Relaxed structures: In0.4375Ga0.5625As0.0625P0.9375/In0.0625Ga0.9375As on GaAs(001)

Each layer is strained to the substrate's lattice, and an alloy is one quasirandom cell.

A superlattice of the two layers (As26Ga34In14P22), relaxed in r2SCAN:
96
Lattice="7.9917 0 0 0 7.9917 0 0 0 34.0243" pbc="T T T"
Ga 4.005 4.005 0.669
Ga 7.966 4.019 0.677
In 4.014 7.989 0.663
In 7.962 7.976 0.691
P 2.009 3.992 1.942
P 5.964 4.074 2.027
P 2.004 0.022 2.144
P 5.975 7.907 2.23
In 2.067 5.945 3.538
Ga 5.927 5.939 3.507
In 2.024 2.067 3.585
In 5.968 2.051 3.581
As 7.882 5.882 4.926
P 4.112 5.974 5.03
P 7.991 2.108 5.063
P 3.999 1.999 5.158
Ga 4.031 4.02 6.396
Ga 7.955 3.994 6.426
Ga 4.041 7.949 6.417
In 7.963 7.989 6.422
P 2.001 4.092 7.649
P 5.986 3.991 7.758
P 2.102 7.883 7.776
P 5.903 0.004 7.885
In 2.014 2.039 9.128
Ga 5.97 2.047 9.133
Ga 2.013 5.938 9.101
Ga 5.978 5.946 9.113
P 3.996 5.889 10.422
P 7.989 5.907 10.4
P 4.104 2.099 10.539
P 7.877 2.088 10.518
Ga 4.026 4.03 11.858
Ga 7.948 4.039 11.86
In 4.034 7.957 11.882
In 7.946 7.953 11.897
P 2.008 3.999 13.104
P 5.967 4.11 13.237
P 2.002 0.017 13.333
P 5.981 7.886 13.466
In 2.063 5.933 14.721
In 2.024 2.08 14.751
In 5.972 2.067 14.756
Ga 5.932 5.932 14.758
P 0.004 2.127 16.236
As 7.908 5.868 16.158
P 4.086 5.963 16.249
P 3.998 2.019 16.327
In 7.984 0.022 17.592
Ga 4.018 4.006 17.621
Ga 4.021 7.975 17.577
Ga 7.98 3.974 17.656
As 2.012 4.008 19.03
As 5.905 0.003 19.109
As 5.99 3.989 19.066
As 2.101 7.978 19.074
Ga 2.028 2.006 20.444
Ga 5.973 2.006 20.484
Ga 2.016 5.984 20.465
Ga 5.982 5.984 20.474
As 0.013 1.995 21.849
As 3.99 2.006 21.89
As 0.005 5.996 21.86
As 3.997 5.985 21.884
Ga 0.004 0.002 23.27
Ga 0.004 3.993 23.268
Ga 3.994 3.997 23.275
Ga 3.994 7.99 23.278
As 5.995 0 24.68
As 2.011 3.997 24.671
As 5.982 3.995 24.667
As 1.998 7.991 24.684
Ga 2.015 2.005 26.077
Ga 5.976 2.005 26.077
Ga 2.014 5.987 26.08
Ga 5.977 5.986 26.079
As 0 2.072 27.432
As 0.001 5.921 27.437
As 3.994 1.983 27.518
As 3.993 6.009 27.523
Ga 0.002 3.994 28.897
Ga 3.991 3.994 28.907
In 0.002 0.003 28.966
Ga 3.991 0.004 28.972
As 1.993 3.989 30.315
As 5.996 3.996 30.299
As 2.084 0.01 30.487
As 5.903 0.002 30.471
Ga 2.004 2.058 31.821
Ga 5.984 2.057 31.782
Ga 2.008 5.938 31.786
Ga 5.977 5.938 31.779
As 4.015 2.109 33.199
As 7.968 2.092 33.202
As 3.995 5.888 33.183
As 7.985 5.906 33.164
